Relaxed structures: amorphous Ge40As10Te50

A learned potential made each cell by melting and quenching, and DFT then relaxed it at 0 K.

A cell of the glass, with its volume free (10 As, 40 Ge and 50 Te atoms), relaxed in r2SCAN+rVV10:
100
Lattice="14.5462 0 0 0 14.5462 0 0 0 14.5462" pbc="T T T"
Ge 11.653 9.009 0.039
Te 7.234 3.105 0.35
Te 2.431 8.674 0.339
Te -0.001 12.201 0.368
Ge 5.199 8.121 0.502
Te 11.209 1.177 0.567
Te 0.77 1.571 1.136
Te 4.033 5.445 1.229
Ge 2.275 11.085 1.648
Ge 9.871 5.147 1.714
As 7.415 5.321 1.79
Ge 8.553 1.27 1.864
Ge 13.106 10.544 1.903
As 9.753 11.059 2.191
Te 0.177 5.722 2.382
As 4.495 1.632 2.529
Te 3.805 13.647 2.498
Te 11.493 7.157 2.688
Ge 2.603 7.268 2.757
Te 4.612 9.447 3.022
As 11.699 12.344 3
Ge 0.905 3.312 3.091
Te 10.163 3.151 3.432
Te 7.804 12.059 3.64
As 7.952 7.814 3.744
Ge 9.989 9.121 3.684
Te 0.652 10.076 3.651
Te 6.601 1.389 4.002
Te 0.059 14.046 4.063
Ge 7.584 4.152 4.173
Ge 3.073 2.703 4.259
Ge 6.743 9.821 4.485
Te 4.467 4.902 4.712
Te 13.651 3.152 5.071
Te 4.106 12.667 5.132
Ge 11.09 5.535 5.187
Ge 1.494 12.177 5.169
As 12.468 11.658 5.273
Te 8.709 6.616 5.962
Ge 0.385 1.083 6.096
Te 13.255 7.226 6.12
Te 10.661 9.909 6.101
As 2.815 1.378 6.36
Ge 5.255 7.417 6.423
Ge 0.565 5.185 6.463
Te 9.425 14.499 6.604
Te 2.61 8.136 6.691
Ge 11.773 13.397 7.002
Te 6.453 9.756 7.07
Ge 4.898 4.085 7.209
Ge 3.384 10.646 7.419
Te 10.557 3.671 7.461
Te 6.281 1.801 7.581
Te 0.807 11.67 7.565
Te 13.478 0.567 8.148
As 2.764 3.176 8.08
Ge 8.694 12.377 8.314
Te 5.645 6.045 8.691
Ge 13.007 7.033 8.729
Ge 8.907 1.887 8.844
Te 14.363 4.837 9.127
Te 11.277 11.89 9.053
Ge 2.288 7.635 9.416
Ge 4.365 1.777 9.465
Te 3.609 13.811 9.511
Te 10.584 7.329 9.594
Te 14.441 9.04 9.615
Ge 10.587 4.716 9.91
Te 3.293 10.122 10.22
Te 7.872 9.729 10.473
Te 8.07 14.006 10.544
Te 11.513 1.49 10.839
Te 8.205 3.999 10.794
As 14.235 12.906 10.905
Ge 12.556 3.943 11.404
Ge 1.781 14.122 11.422
Te 1.192 2.146 11.498
Ge 5.469 9.319 11.503
Ge 8.26 7.125 11.812
Te 5.256 2.368 11.86
Te 5.513 6.828 12.215
Ge 0.897 8.719 12.233
Ge 5.42 14.082 12.176
Te 11.661 10.524 12.333
Ge 14.256 11.003 12.541
Ge 12.953 14.436 12.476
Ge 9.013 13.167 12.877
Ge 9.364 2.492 13
Ge 8.224 10.709 12.969
Te 13.363 7.267 13.243
Te 2.369 5.188 13.514
Ge 13.516 2.135 13.626
Ge 2.891 2.307 13.622
Te 5.621 10.934 13.564
Te 10.591 4.83 13.702
Te 3.049 13.773 13.681
As 11.265 13.308 13.953
Te 8.848 8.424 14.244
Ge 14.321 4.925 14.368
Te 7.121 13.996 14.513

A cell of the glass, with its volume free (10 As, 40 Ge and 50 Te atoms), relaxed in r2SCAN+rVV10:
100
Lattice="14.5087 0 0 0 14.5087 0 0 0 14.5087" pbc="T T T"
As 13.348 2.839 0.058
As 8.698 2.897 0.12
Te 8.03 12.682 0.43
Te 2.438 9.034 0.579
Te 13.362 6.653 0.66
Te 14.239 11.746 0.71
Ge 5.24 14.309 0.905
Te 5.601 5.059 1.246
Ge 1.547 6.504 1.151
Te 3.073 1.544 1.266
Te 7.042 8.563 1.365
Te 11.098 9.004 1.514
Te 10.709 14.43 1.531
Ge 8.827 10.492 1.729
Ge 12.441 1.77 2.038
Te 9.166 4.458 2.288
Te 6.848 1.301 2.904
Ge 13.061 5.468 2.941
Ge 4.704 3.011 3.024
Te 0.804 4.129 3.209
Te 4.551 12.246 3.192
Ge 11.44 3.645 3.25
Te 14.396 0.692 3.505
Te 12.291 11.51 3.827
Te 2.756 6.094 4.139
Te 1.167 9.973 4.244
Te 8.595 11.422 4.22
Te 4.852 8.355 4.307
Ge 5.345 14.41 4.523
Te 8.736 7.206 4.622
Te 12.774 7.314 4.806
Ge 2.266 12.442 5.003
Ge 12.763 13.741 5.02
Te 3.24 1.323 5.21
Te 10.593 0.575 5.503
Ge 14.504 2.728 5.508
Ge 11.888 2.906 5.53
Ge 5.921 11.21 5.489
Te 5.887 4.425 5.651
Ge 9.221 9.416 5.908
As 2.886 8.782 6.02
Ge 13.646 10.552 5.98
Ge 6.512 7.07 6.135
Ge 3.324 4.718 6.489
Te 6.552 13.595 6.648
Te 14.313 6.001 6.7
As 10.41 4.402 6.81
As 8.589 2.695 6.891
Te 14.298 12.983 7.003
Te 3.624 11.134 7.087
Ge 11.453 9.672 7.151
Ge 3.258 0.18 7.703
Te 7.216 9.769 7.671
Te 4.126 6.797 8.101
Ge 6.811 3.937 8.258
Te 10.814 11.935 8.333
Te 1.061 1.742 8.384
Te 9.527 1.069 8.681
Te 0.719 9.602 8.661
Ge 12.727 6.165 8.794
Te 8.57 6.379 8.77
Te 5.182 1.697 8.939
As 11.688 3.923 8.867
As 11.408 8.277 9.227
Ge 1.916 7.385 9.454
Ge 8.862 10.588 9.724
Ge 3.049 3.22 9.76
Te 2.294 12.618 10.058
Ge 9.86 4.662 10.3
Ge 13.177 9.658 10.348
Te 0.182 5.712 10.517
Ge 6.845 7.558 10.492
Ge 0.617 0.136 10.576
Te 7.196 12.462 10.726
Te 8.421 2.528 10.817
Ge 13.372 12.187 10.824
Te 3.327 8.664 11.286
Ge 4.589 14.295 11.48
Te 5.948 5.257 11.713
Te 11.457 1.314 11.774
Te 2.574 1.638 11.982
Te 8.807 8.527 12.203
As 13.73 8.407 12.439
As 0.926 12.091 12.432
Te 11.083 5.566 12.469
Te 11.233 11.96 12.584
Ge 1.35 9.649 12.773
Ge 6.519 11.495 13.085
As 13.694 0.837 13.154
Te 6.419 1.033 13.314
Ge 6.371 9.008 13.331
Te 2.169 5.099 13.441
Ge 4.249 6.964 13.37
Te 4.067 12.424 13.483
Ge 11.024 3.14 13.605
Ge 7.541 5.06 13.905
Ge 4.244 3.181 13.964
Ge 12.549 10.08 14.019
Ge 12.48 13.538 14.328
Ge 9.159 6.976 14.461

A cell of the glass, with its volume free (10 As, 40 Ge and 50 Te atoms), relaxed in r2SCAN+rVV10:
100
Lattice="14.4687 0 0 0 14.4687 0 0 0 14.4687" pbc="T T T"
Ge 14.46 13.909 0.241
Ge 1.773 4.129 0.412
Ge 12.461 12.276 0.468
Te 8.454 14.119 0.512
Ge 11.968 2.483 0.625
Ge 13.774 8.11 0.555
Te 5.209 8.945 0.58
Te 9.667 9.688 0.636
Ge 3.627 14.216 0.659
Ge 6.001 11.373 1.082
Ge 11.382 7.879 1.253
Ge 7.659 2.118 1.4
Te 3.385 6.052 1.512
Te 11.223 0.042 1.87
Te 5.097 2.257 1.924
Te 1.306 0.94 2.021
Te 14.028 4.761 1.997
Te 7.592 5.892 2.01
Te 3.678 11.994 2.325
Te 1 8.6 2.504
Ge 7.422 12.729 2.675
Ge 5.335 4.785 2.768
Te 13.706 11.717 2.921
Te 8.969 3.075 3.511
Ge 1.463 6.047 3.541
Te 9.444 11.407 3.793
Te 11.476 7.424 3.867
Ge 1.615 13.665 4.102
Ge 11.925 13.195 4.33
Ge 13.685 2.487 4.366
Ge 13.571 9.224 4.412
Te 6.114 9.385 4.414
Ge 5.36 13.323 4.352
As 9.458 0.74 4.63
Ge 3.547 8.625 4.952
Te 4.793 5.379 5.24
Te 3.579 0.631 5.372
Ge 9.693 8.944 5.354
Te 1.321 3.636 5.554
Te 14.073 0.093 5.714
Te 2.173 11.038 5.851
Te 7.302 0.179 6.05
Te 11.694 3.88 6.014
Te 0.321 7.38 6.135
As 6.029 11.378 6.051
Ge 8.419 12.195 6.269
Ge 6.805 3.942 6.586
Te 11.719 10.315 6.686
Ge 10.425 1.667 6.777
Te 8.519 6.177 6.824
Te 4.158 8.014 7.567
Ge 3.754 13.265 7.613
Ge 1.103 1.707 7.67
Ge 13.87 5.066 7.701
Ge 13.289 8.586 7.946
Te 11.515 13.955 7.947
Ge 2.321 9.948 8.212
Ge 5.753 10.094 8.207
Ge 10.196 4.745 8.518
Te 8.741 2.411 8.632
Ge 9.79 11.785 8.598
Te 5.13 4.651 8.794
Ge 3.411 2.512 8.929
As 12.161 6.668 8.992
Ge 7.124 7.049 9.031
Te 5.28 0.659 9.124
As 7.948 9.486 9.196
Te 1.521 13.773 9.161
Te 13.504 2.617 9.263
Te 1.652 5.853 9.472
As 0.212 9.919 9.489
Te 4.032 11.183 9.863
Ge 10.701 0.57 10.379
Te 8.379 13.515 10.386
Ge 0.608 7.878 10.811
Te 8.696 5.722 10.854
Ge 0.449 4.033 11.013
Te 11.223 10.77 10.958
Ge 6.368 4.46 11.194
Ge 3.271 14.374 11.175
As 12.738 7.242 11.33
Te 4.593 7.652 11.302
Te 2.737 2.657 11.582
Te 7.234 9.927 11.714
Te 12.386 13.269 11.783
Te 6.62 2.055 12.161
As 9.126 11.755 12.213
As 13.051 5.077 12.49
Te 2.232 8.759 12.683
Te 10.269 2.333 12.997
As 5.138 5.714 12.957
Ge 9.164 7.859 13.008
Te 13.672 1.459 13.206
Te 2.026 12.934 13.321
Te 14.013 10.085 13.419
Te 6.013 13.071 13.51
As 8.074 3.506 13.86
Ge 0.256 6.023 14.07
Ge 6.944 7.064 14.138
Te 10.631 5.777 14.417

A cell of the glass, with its volume free (10 As, 40 Ge and 50 Te atoms), relaxed in r2SCAN+rVV10:
100
Lattice="14.536 0 0 0 14.536 0 0 0 14.536" pbc="T T T"
Te 7.359 9.779 0.017
Te 0.055 10.287 0.014
Ge 2.336 8.376 0.125
Te 4.761 6.409 0.218
Ge 4.953 11.234 0.158
As 12.238 1.31 0.576
Te 2.501 13.019 0.749
Ge 4.459 0.395 0.778
Ge 13.139 3.442 1.288
Ge 8.506 14.236 1.369
As 9.078 2.105 1.869
Te 2.576 4.132 2.045
Te 6.858 3.409 2.071
Te 4.023 9.427 2.127
Te 10.665 12.867 2.18
Te 6.2 13.411 2.23
Ge 13.698 9.247 2.26
Te 0.5 7.019 2.623
Ge 3.315 1.662 2.704
Te 11.274 4.638 2.702
Te 11.18 9.02 2.772
Ge 12.389 0.329 2.946
Ge 2.582 11.461 2.859
Ge 0.334 3.268 3.023
Te 7.991 7.109 3.388
Te 0.95 0.779 3.589
Te 0.307 10.861 4.059
Ge 11.032 2.32 4.175
Te 8.21 11.205 4.18
Ge 7.395 4.702 4.306
Ge 12.563 6.62 4.5
Ge 10.879 11.161 4.543
Te 3.672 12.944 4.684
Ge 4.45 2.208 4.89
Ge 13.975 4.526 4.965
Ge 1.504 8.177 5.005
Te 4.959 4.787 5.154
Ge 7.466 8.972 5.211
As 5.039 9.128 5.425
Te 6.666 0.973 5.547
Ge 9.342 3.713 5.582
Te 10.127 13.971 6.058
Te 12.912 2.424 6.222
Te 1.658 5.242 6.186
Te 10.606 5.906 6.398
Te 13.78 8.285 6.548
Ge 4.498 11.275 6.519
Te 2.84 1.332 6.871
As 4.802 7.464 7.237
Te 10.708 9.838 7.331
Ge 8.775 11.985 7.292
Ge 8.162 9.262 7.594
Ge 5.199 0.427 7.652
Te 2.302 10.427 7.658
Te 9.108 2.865 8.006
Te 7.26 6.764 7.996
As 5.993 12.636 8.029
Te 13.442 13.224 8.041
Ge 11.625 4.027 8.141
Ge 14.467 6.173 8.081
Ge 11.115 0.231 8.438
Te 3.498 4.816 8.87
As 3.757 8.787 9.112
Ge 1.965 7.009 9.368
Te 5.641 2.019 9.662
Te 9.439 12.981 9.777
Ge 2.829 2.215 9.876
Ge 11.936 11.45 10.036
Te 14.142 2.535 10.11
As 4.981 11.687 10.134
Ge 14.375 14.372 10.157
Te 6.928 9.789 10.389
Te 14.394 9.807 10.388
Te 11.982 6.462 10.585
Te 2.311 13.814 10.744
Te 5.362 5.907 10.755
As 9.849 8.021 10.827
Ge 8.148 4.372 10.981
Ge 7.53 0.589 11.244
Te 10.647 2.888 11.771
Te 1.416 6.708 11.946
Te 12.912 13.199 12.011
Ge 0.836 11.733 12.082
Te 5.765 13.209 12.186
As 8.43 6.636 12.337
Te 10.794 9.93 12.419
Ge 8.052 11.38 12.371
Ge 13.267 8.614 12.544
Ge 3.607 5.428 12.643
Te 3.012 2.836 12.684
Ge 0.32 2.875 12.68
Te 3.564 9.879 12.661
Ge 11.775 5.036 12.816
Ge 5.858 8.267 12.842
Te 6.813 2.834 12.947
Te 9.311 14.109 13.381
Ge 9.189 2.177 13.872
As 13.967 4.841 13.94
Te 0.167 0.845 14.296
Te 9.958 6.116 14.344

A cell of the glass, with its volume free (10 As, 40 Ge and 50 Te atoms), relaxed in r2SCAN+rVV10:
100
Lattice="14.6335 0 0 0 14.6335 0 0 0 14.6335" pbc="T T T"
Te 1.428 9.36 0.034
Ge 14.097 0.595 0.104
Ge 11.346 8.891 0.307
Ge 5.166 14.028 0.753
Ge 9.819 5.591 0.974
Ge 6.058 9.744 1.337
Te 5.516 4.127 1.46
Te 2.909 0.797 1.607
Te 7.512 0.886 1.572
Te 14.126 2.87 1.611
Ge 0.94 13.704 1.611
Ge 11.56 2.353 1.882
Ge 8.072 12.844 1.905
Te 1.743 5.96 2.018
Te 12.156 6.484 1.983
Ge 2.267 8.492 2.314
Te 7.702 6.59 2.357
Te 13.175 10.512 2.421
Te 8.544 9.265 2.623
Te 5.56 12.051 2.717
Te 11.409 14.511 2.702
Ge 4.233 6.019 2.798
As 4.62 8.466 3.039
Ge 13.769 13.213 3.631
Te 10.259 3.776 3.741
Ge 0.673 9.713 3.775
Ge 8.874 1.326 3.994
Ge 1.091 2.629 4.042
Te 2.122 11.898 4.144
Te 9.082 12.599 4.458
As 11.979 9.916 4.845
Te 14.215 4.593 5.349
As 4.655 5.785 5.272
Ge 8.841 9.444 5.341
Te 7.138 3.125 5.404
Te 14.544 0.576 5.648
Te 3.509 3.434 5.807
Te 8.687 6.782 5.804
Te 2.885 7.72 5.836
As 14.094 8.893 5.779
Te 5.339 14.145 5.857
Te 12.335 12.283 6.049
Te 6.147 9.967 6.143
Ge 7.229 12.39 6.302
Ge 9.647 3.763 6.459
Te 10.457 1.105 6.599
As 2.116 11.849 6.743
Ge 14.447 11.014 7.002
Ge 1.478 4.443 7.109
Ge 6.461 1.43 7.261
Ge 12.572 6.599 7.273
As 1.756 14.239 7.301
Ge 13.014 2.373 7.641
Ge 2.087 6.611 8.052
Te 11.284 8.991 8.066
Ge 8.529 0.451 8.253
As 9.171 7.494 8.278
Ge 7.05 8.79 8.42
As 8.585 12.624 8.353
Te 5.926 6.439 8.728
Te 11.559 4.549 8.949
Te 5.029 2.796 8.983
Te 0.881 2.891 9.099
Te 14.457 7.185 9.203
Te 12.614 0.166 9.331
Ge 0.304 13.655 9.275
Te 4.64 13.555 9.487
Te 14.411 11.067 9.59
Te 3.718 9.934 9.672
Ge 3.722 7.323 9.769
Ge 6.842 12.243 10.073
Te 8.974 1.611 10.511
Ge 13.782 4.641 10.474
As 6.263 9.868 10.496
Te 9.511 9.948 11.038
Ge 6.541 2.398 11.106
Ge 10.817 7.469 11.523
Ge 1.273 14.131 11.525
Ge 12.714 2.179 11.653
Ge 10.506 12.458 11.879
Ge 3.755 13.958 11.889
As 2.83 6.93 12.017
Te 3.349 4.338 12.252
Te 7.575 4.466 12.341
Te 7.785 13.076 12.381
Te 0.681 1.8 12.646
Te 13.014 8.42 12.838
Te 14.571 12.257 12.755
Te 4.978 1.393 13.041
Te 11.735 4.509 13.085
Te 4.962 7.697 13.384
Ge 8.263 10.441 13.454
Te 4.162 11.892 13.454
Te 11.684 0.522 13.566
Ge 5.399 5.141 13.635
Te 9.164 7.449 13.717
Ge 13.616 6.057 14.328
Te 10.561 11.586 14.447
Ge 9.964 3.123 14.605
Ge 1.762 11.945 14.596

A cell of the glass, with its volume free (10 As, 40 Ge and 50 Te atoms), relaxed in r2SCAN+rVV10:
100
Lattice="14.5661 0 0 0 14.5661 0 0 0 14.5661" pbc="T T T"
Te 1.44 1.057 0.116
Te 13.469 6.354 0.204
Ge 10.615 0.846 0.315
Te 0.847 8.402 0.39
Te 12.271 2.956 0.789
Ge 7.753 7.769 1.163
Ge 3.721 3.981 1.306
As 4.263 6.35 1.54
Te 5.746 0.152 1.599
As 7.347 3.974 1.551
Ge 11.201 8.411 1.718
Te 1.235 3.904 2.113
Ge 5.446 2.604 2.439
Te 8.886 9.75 2.388
Ge 2.182 12.153 2.385
Te 11.953 12.584 2.404
As 6.531 6.104 2.586
Te 9.534 0.625 2.784
Te 3.602 9.924 3.139
Te 13.067 10.066 3.094
Ge 8.869 3.069 3.308
Ge 3.896 13.824 3.271
Te 11.161 4.286 3.844
As 2.628 1.236 3.903
Te 9.752 6.684 4.06
Te 0.715 7.327 4.104
Te 13.599 1.552 4.161
Ge 1.544 4.884 4.506
Ge 12.986 13.638 4.55
As 4.676 2.287 4.782
Te 4.141 4.915 4.954
Te 0.729 12.49 5.045
As 9.279 12.063 5.105
Ge 4.55 10.597 5.437
Ge 4.986 13.035 5.388
Ge 13.063 6.899 5.6
Te 7.68 3.225 5.653
Te 7.444 13.857 5.836
Te 12.499 9.598 5.874
Te 6.541 9.036 6.026
Ge 1.76 0.298 6.061
Ge 8.515 5.695 6.259
Ge 10.582 2.569 6.489
Te 11.2 13.245 6.513
Ge 13.194 2.401 6.651
Ge 0.566 4.011 6.706
Ge 2.632 7.073 6.835
Te 2.286 9.842 6.856
Ge 8.42 10.611 6.926
Te 3.788 13.871 7.514
Te 10.013 8.614 7.551
Te 10.642 4.99 7.743
Te 0.082 6.38 7.884
Te 2.626 3.037 7.973
Te 14.15 0.323 8.066
Ge 6.709 6.24 8.146
Te 6.695 3.66 8.942
Te 9.844 1.436 9.042
Te 4.194 7.011 9.143
Ge 7.988 11.815 9.108
Te 13.855 10.944 9.33
Ge 1.785 10.276 9.427
Ge 1.774 1.095 9.715
Ge 12.332 1.294 9.787
As 13.184 3.614 9.814
Te 8.445 7.373 9.804
Te 6.931 14.127 9.774
Ge 9.273 4.1 10.034
Te 10.348 11.564 10.259
Ge 4.287 4.487 10.38
As 3.299 11.815 10.635
Te 11.693 7.77 10.834
Te 1.394 7.945 10.805
Te 6.506 10.317 10.78
Ge 0.399 2.649 11.246
As 1.415 13.273 11.325
Ge 9.256 14.424 11.598
Ge 13.749 9.576 11.718
As 11.816 4.2 11.778
Te 12.36 0.052 12.135
Te 4.569 1.404 12.135
Ge 13.482 6.071 12.13
Ge 8.8 10.51 12.144
Ge 6.038 12.814 12.052
Te 1.81 4.646 12.232
Te 6.063 5.381 12.281
Ge 10.212 8.548 12.831
Ge 2.869 10.687 12.819
Ge 13.11 2.463 12.957
Ge 2.67 8.221 13.101
Ge 2.882 14.192 13.091
Te 8.607 1.851 13.327
Te 0.469 11.651 13.317
Te 8.335 12.622 13.646
Ge 3.096 2.904 13.74
Ge 4.767 7.007 13.784
Te 9.469 6.465 14.182
Te 6.146 9.18 14.249
Te 11.78 10.15 14.164
Te 4.124 12.263 14.499
